Relaxed structures from a DFT study of Co(CH3CH(CH2)NC(CH3)NCH(CH3)CH3) adsorbed on Co/Si-terminated CoSi(100)

They can include metastable forms and reference structures, such as a clean host or a free molecule. Learned potentials proposed many of the starting structures, and made any amorphous part.

A slab (C8Co65H16N2Si64), relaxed in rev-vdW-DF2 with the first 64 atoms held:
155
Lattice="12.4992 0 0 0 12.4992 0 0 0 25" pbc="T T F"
Co 0 2.219 6
Co 6.25 2.219 6
Co 3.125 5.344 6
Co 9.374 5.344 6
Co 0 8.469 6
Co 6.25 8.469 6
Co 3.125 11.594 6
Co 9.374 11.594 6
Si 0.983 0 6.055
Si 7.232 0 6.055
Si 4.107 3.125 6.055
Si 10.357 3.125 6.055
Si 0.983 6.25 6.055
Si 7.232 6.25 6.055
Si 4.107 9.374 6.055
Si 10.357 9.374 6.055
Si 4.687 0.58 6.874
Si 10.937 0.58 6.874
Co 2.468 1.562 6.929
Co 8.718 1.562 6.929
Si 1.562 3.704 6.874
Si 7.812 3.704 6.874
Co 5.593 4.687 6.929
Co 11.842 4.687 6.929
Si 4.687 6.829 6.874
Si 10.937 6.829 6.874
Co 2.468 7.812 6.929
Co 8.718 7.812 6.929
Si 1.562 9.954 6.874
Si 7.812 9.954 6.874
Co 5.593 10.937 6.929
Co 11.842 10.937 6.929
Co 4.687 2.468 8.21
Co 10.937 2.468 8.21
Co 1.562 5.593 8.21
Co 7.812 5.593 8.21
Co 4.687 8.718 8.21
Co 10.937 8.718 8.21
Co 1.562 11.842 8.21
Co 7.812 11.842 8.21
Si 0.58 1.562 8.264
Si 6.829 1.562 8.264
Si 3.704 4.687 8.264
Si 9.954 4.687 8.264
Si 0.58 7.812 8.264
Si 6.829 7.812 8.264
Si 3.704 10.937 8.264
Si 9.954 10.937 8.264
Co 5.344 0 9.139
Co 11.594 0 9.139
Si 3.125 0.983 9.084
Si 9.374 0.983 9.084
Co 2.219 3.125 9.139
Co 8.469 3.125 9.139
Si 0 4.107 9.084
Si 6.25 4.107 9.084
Co 5.344 6.25 9.139
Co 11.594 6.25 9.139
Si 3.125 7.232 9.084
Si 9.374 7.232 9.084
Co 2.219 9.374 9.139
Co 8.469 9.374 9.139
Si 0 10.357 9.084
Si 6.25 10.357 9.084
Co 0.031 2.208 10.413
Co 6.271 2.225 10.424
Co 3.139 5.337 10.424
Co 9.392 5.335 10.43
Co 6.261 8.473 10.43
Co 12.497 8.461 10.428
Co 3.135 11.591 10.425
Co 9.385 11.602 10.426
Si 7.237 0.011 10.504
Si 4.115 3.123 10.494
Si 10.372 3.103 10.461
Si 0.984 6.252 10.482
Si 7.231 6.256 10.496
Si 4.104 9.383 10.493
Si 10.35 9.368 10.499
Si 0.986 12.493 10.493
Si 4.699 0.571 11.299
Si 10.951 0.557 11.3
Co 2.494 1.533 11.307
Si 1.581 3.692 11.293
Si 7.821 3.682 11.322
Co 11.874 4.659 11.282
Si 4.681 6.846 11.278
Si 10.928 6.813 11.34
Co 2.467 7.793 11.301
Co 8.73 7.794 11.329
Si 1.557 9.944 11.301
Si 7.819 9.959 11.307
Co 5.61 10.92 11.309
Co 11.852 10.903 11.309
Co 8.729 1.574 11.355
Co 5.604 4.658 11.351
Co 4.753 2.476 12.6
Co 11.011 2.462 12.57
Co 7.8 5.548 12.587
Co 1.594 5.615 12.602
Co 10.952 8.728 12.625
Co 4.723 8.78 12.613
Co 1.608 11.858 12.614
Co 7.864 11.885 12.628
Si 10.002 4.593 12.668
Si 0.628 1.54 12.844
Si 3.72 4.681 12.815
Si 0.568 7.771 12.838
Si 6.888 1.59 12.873
Si 6.859 7.814 12.85
Si 3.73 10.93 12.862
Si 9.988 10.922 12.862
Co 5.303 6.265 13.331
Co 2.227 3.075 13.398
Si 0.101 4.044 13.429
Si 3.206 7.211 13.444
Co 2.188 9.321 13.4
Co 8.443 9.359 13.423
Co 11.602 12.445 13.406
Co 5.347 12.463 13.402
Si 9.494 0.935 13.49
Si 3.232 0.951 13.467
Co 11.558 6.155 13.47
Si 0.079 10.307 13.471
Si 6.341 10.344 13.472
Co 8.545 3.047 13.613
Si 6.302 4.087 13.586
Si 9.395 7.247 13.578
Co 9.34 5.277 14.625
H 6.311 1.605 15.502
N 8.46 3.621 15.502
C 6.063 4.254 15.492
H 12.216 6.531 15.613
H 6.131 5.335 15.724
H 5.063 3.903 15.789
H 0.723 4.284 15.957
C 7.151 3.482 16.232
N 10.323 4.647 16.161
C 6.715 2.025 16.437
C 9.565 3.613 16.387
C 11.857 6.475 16.664
H 7.532 1.369 16.762
H 11.009 7.166 16.765
H 12.411 3.047 16.937
C 0.181 4.111 16.898
H 9.987 1.604 16.956
C 11.466 5.042 17.003
H 5.913 1.987 17.191
H 7.299 3.949 17.227
H 0.183 6.814 17.308
C 9.77 2.572 17.441
H 0.875 4.323 17.726
H 8.863 2.438 18.045
H 11.1 5.024 18.048
H 10.6 2.824 18.107

A slab (C8Co65H16N2Si64), relaxed in rev-vdW-DF2 with the first 64 atoms held:
155
Lattice="12.4992 0 0 0 12.4992 0 0 0 25" pbc="T T F"
Co 0 2.219 6
Co 6.25 2.219 6
Co 3.125 5.344 6
Co 9.374 5.344 6
Co 0 8.469 6
Co 6.25 8.469 6
Co 3.125 11.594 6
Co 9.374 11.594 6
Si 0.983 0 6.055
Si 7.232 0 6.055
Si 4.107 3.125 6.055
Si 10.357 3.125 6.055
Si 0.983 6.25 6.055
Si 7.232 6.25 6.055
Si 4.107 9.374 6.055
Si 10.357 9.374 6.055
Si 4.687 0.58 6.874
Si 10.937 0.58 6.874
Co 2.468 1.562 6.929
Co 8.718 1.562 6.929
Si 1.562 3.704 6.874
Si 7.812 3.704 6.874
Co 5.593 4.687 6.929
Co 11.842 4.687 6.929
Si 4.687 6.829 6.874
Si 10.937 6.829 6.874
Co 2.468 7.812 6.929
Co 8.718 7.812 6.929
Si 1.562 9.954 6.874
Si 7.812 9.954 6.874
Co 5.593 10.937 6.929
Co 11.842 10.937 6.929
Co 4.687 2.468 8.21
Co 10.937 2.468 8.21
Co 1.562 5.593 8.21
Co 7.812 5.593 8.21
Co 4.687 8.718 8.21
Co 10.937 8.718 8.21
Co 1.562 11.842 8.21
Co 7.812 11.842 8.21
Si 0.58 1.562 8.264
Si 6.829 1.562 8.264
Si 3.704 4.687 8.264
Si 9.954 4.687 8.264
Si 0.58 7.812 8.264
Si 6.829 7.812 8.264
Si 3.704 10.937 8.264
Si 9.954 10.937 8.264
Co 5.344 0 9.139
Co 11.594 0 9.139
Si 3.125 0.983 9.084
Si 9.374 0.983 9.084
Co 2.219 3.125 9.139
Co 8.469 3.125 9.139
Si 0 4.107 9.084
Si 6.25 4.107 9.084
Co 5.344 6.25 9.139
Co 11.594 6.25 9.139
Si 3.125 7.232 9.084
Si 9.374 7.232 9.084
Co 2.219 9.374 9.139
Co 8.469 9.374 9.139
Si 0 10.357 9.084
Si 6.25 10.357 9.084
Co 0.019 2.225 10.422
Co 6.281 2.212 10.412
Co 3.149 5.338 10.431
Co 9.389 5.337 10.424
Co 0.011 8.472 10.43
Co 6.25 8.461 10.428
Co 3.133 11.603 10.425
Co 9.385 11.591 10.426
Si 0.985 0.013 10.504
Si 4.122 3.108 10.461
Si 10.364 3.121 10.495
Si 0.983 6.259 10.49
Si 7.234 6.25 10.483
Si 4.103 9.369 10.495
Si 10.355 9.381 10.493
Si 7.236 12.494 10.492
Si 4.701 0.558 11.295
Si 10.948 0.57 11.301
Co 8.742 1.535 11.309
Si 1.574 3.681 11.317
Si 7.83 3.692 11.298
Co 5.627 4.66 11.29
Si 4.681 6.816 11.343
Si 10.936 6.841 11.284
Co 2.483 7.798 11.326
Co 8.72 7.792 11.302
Si 7.808 9.944 11.301
Si 1.566 9.96 11.303
Co 5.604 10.904 11.306
Co 11.858 10.92 11.309
Co 2.472 1.574 11.354
Co 11.851 4.652 11.354
Co 4.762 2.461 12.561
Co 11.003 2.469 12.604
Co 1.548 5.552 12.565
Co 7.847 5.617 12.603
Co 4.711 8.741 12.624
Co 10.975 8.776 12.614
Co 1.612 11.883 12.627
Co 7.857 11.859 12.614
Si 3.763 4.597 12.682
Si 6.877 1.543 12.842
Si 9.968 4.677 12.811
Si 0.611 7.808 12.849
Si 6.821 7.774 12.834
Si 0.638 1.58 12.905
Si 3.737 10.928 12.857
Si 9.979 10.927 12.859
Co 11.558 6.252 13.341
Co 8.475 3.075 13.407
Si 6.355 4.051 13.449
Si 9.461 7.206 13.444
Co 8.44 9.319 13.402
Co 2.192 9.369 13.417
Co 5.353 12.446 13.4
Co 11.593 12.459 13.406
Si 3.242 0.935 13.479
Si 9.477 0.95 13.47
Co 5.314 6.168 13.473
Si 0.088 10.343 13.47
Si 6.331 10.311 13.469
Co 2.291 3.041 13.599
Si 0.072 4.065 13.575
Si 3.162 7.282 13.569
Co 3.034 5.321 14.627
N 2.249 3.708 15.409
C 12.299 4.267 15.468
H 5.827 6.528 15.639
H 5.294 2.878 15.74
H 12.151 5.35 15.661
H 11.374 3.751 15.765
H 0.515 1.647 15.998
C 3.459 3.944 16.13
C 1.004 3.752 16.255
H 6.361 4.953 16.304
H 3.974 1.877 16.371
C 4.442 2.866 16.444
N 3.545 5.232 16.46
C 5.945 5.932 16.572
C 0.752 2.349 16.813
H 3.979 7.856 16.842
H 1.231 4.443 17.086
H 6.677 6.461 17.202
C 4.596 5.831 17.285
H 1.633 1.969 17.351
H 12.403 2.371 17.512
H 4.845 3.015 17.458
C 4.111 7.211 17.725
H 4.718 5.186 18.178
H 3.145 7.14 18.244
H 4.842 7.684 18.396

A slab (C8Co65H16N2Si64, net moment 1 μB), relaxed in rev-vdW-DF2 with the first 64 atoms held:
155
Lattice="12.4992 0 0 0 12.4992 0 0 0 25" pbc="T T F"
Co 0 2.219 6
Co 6.25 2.219 6
Co 3.125 5.344 6
Co 9.374 5.344 6
Co 0 8.469 6
Co 6.25 8.469 6
Co 3.125 11.594 6
Co 9.374 11.594 6
Si 0.983 0 6.055
Si 7.232 0 6.055
Si 4.107 3.125 6.055
Si 10.357 3.125 6.055
Si 0.983 6.25 6.055
Si 7.232 6.25 6.055
Si 4.107 9.374 6.055
Si 10.357 9.374 6.055
Si 4.687 0.58 6.874
Si 10.937 0.58 6.874
Co 2.468 1.562 6.929
Co 8.718 1.562 6.929
Si 1.562 3.704 6.874
Si 7.812 3.704 6.874
Co 5.593 4.687 6.929
Co 11.842 4.687 6.929
Si 4.687 6.829 6.874
Si 10.937 6.829 6.874
Co 2.468 7.812 6.929
Co 8.718 7.812 6.929
Si 1.562 9.954 6.874
Si 7.812 9.954 6.874
Co 5.593 10.937 6.929
Co 11.842 10.937 6.929
Co 4.687 2.468 8.21
Co 10.937 2.468 8.21
Co 1.562 5.593 8.21
Co 7.812 5.593 8.21
Co 4.687 8.718 8.21
Co 10.937 8.718 8.21
Co 1.562 11.842 8.21
Co 7.812 11.842 8.21
Si 0.58 1.562 8.264
Si 6.829 1.562 8.264
Si 3.704 4.687 8.264
Si 9.954 4.687 8.264
Si 0.58 7.812 8.264
Si 6.829 7.812 8.264
Si 3.704 10.937 8.264
Si 9.954 10.937 8.264
Co 5.344 0 9.139
Co 11.594 0 9.139
Si 3.125 0.983 9.084
Si 9.374 0.983 9.084
Co 2.219 3.125 9.139
Co 8.469 3.125 9.139
Si 0 4.107 9.084
Si 6.25 4.107 9.084
Co 5.344 6.25 9.139
Co 11.594 6.25 9.139
Si 3.125 7.232 9.084
Si 9.374 7.232 9.084
Co 2.219 9.374 9.139
Co 8.469 9.374 9.139
Si 0 10.357 9.084
Si 6.25 10.357 9.084
Co 0.022 2.213 10.417
Co 6.266 2.227 10.427
Co 3.14 5.339 10.423
Co 9.404 5.343 10.426
Co 0.004 8.464 10.426
Co 6.26 8.467 10.431
Co 3.135 11.591 10.425
Co 9.382 11.594 10.424
Si 7.23 0.004 10.496
Si 4.115 3.126 10.493
Si 10.368 3.114 10.477
Si 0.986 6.252 10.482
Si 7.234 6.253 10.497
Si 4.107 9.373 10.492
Si 10.353 9.373 10.49
Si 0.984 12.496 10.492
Si 4.693 0.571 11.302
Si 10.944 0.562 11.299
Co 2.487 1.536 11.308
Co 8.733 1.541 11.317
Si 1.572 3.693 11.297
Si 7.83 3.682 11.297
Co 11.872 4.67 11.301
Si 4.7 6.827 11.314
Si 10.935 6.816 11.338
Co 2.478 7.79 11.302
Co 8.727 7.797 11.32
Si 1.563 9.945 11.301
Si 7.81 9.957 11.3
Co 5.603 10.918 11.31
Co 11.854 10.909 11.31
Co 5.614 4.658 11.369
Co 4.739 2.474 12.599
Co 11.003 2.469 12.588
Co 1.592 5.618 12.601
Co 7.837 5.559 12.581
Co 10.961 8.741 12.609
Co 4.719 8.764 12.615
Co 1.608 11.861 12.613
Co 7.858 11.881 12.617
Si 10.029 4.623 12.743
Si 0.624 1.543 12.844
Si 3.705 4.678 12.773
Si 0.578 7.785 12.813
Si 9.98 10.927 12.848
Si 6.867 1.581 12.869
Si 6.841 7.796 12.853
Si 3.728 10.923 12.858
Co 2.216 3.08 13.405
Co 8.506 3.096 13.424
Co 5.311 6.219 13.428
Co 2.192 9.322 13.406
Co 8.431 9.37 13.413
Co 11.593 12.446 13.404
Co 5.338 12.459 13.409
Si 3.22 0.955 13.472
Si 9.479 0.956 13.475
Si 0.099 4.053 13.472
Co 11.564 6.177 13.498
Si 3.202 7.208 13.458
Si 9.403 7.292 13.516
Si 0.086 10.313 13.47
Si 6.331 10.338 13.471
Si 6.371 4.048 13.574
Co 9.352 5.447 14.713
C 5.749 4.65 15.305
H 5.461 5.757 15.286
H 12.304 6.763 15.296
H 4.822 4.115 15.56
H 7.409 2.469 15.916
H 10.598 8.579 15.948
N 8.045 5.089 16.128
C 6.77 4.478 16.443
C 12.378 6.493 16.379
H 0.17 5.437 16.45
N 10.024 5.925 16.465
C 6.953 2.99 16.775
H 0.685 7.126 16.782
H 5.988 2.51 17
C 8.856 5.616 17.044
C 10.679 8.253 16.997
C 11.048 6.766 17.063
H 6.349 4.983 17.336
H 9.714 8.447 17.489
H 11.449 8.867 17.488
H 7.623 2.863 17.638
H 11.158 6.478 18.128
C 8.495 5.855 18.482
H 7.741 6.655 18.554
H 8.062 4.952 18.933
H 9.368 6.156 19.07
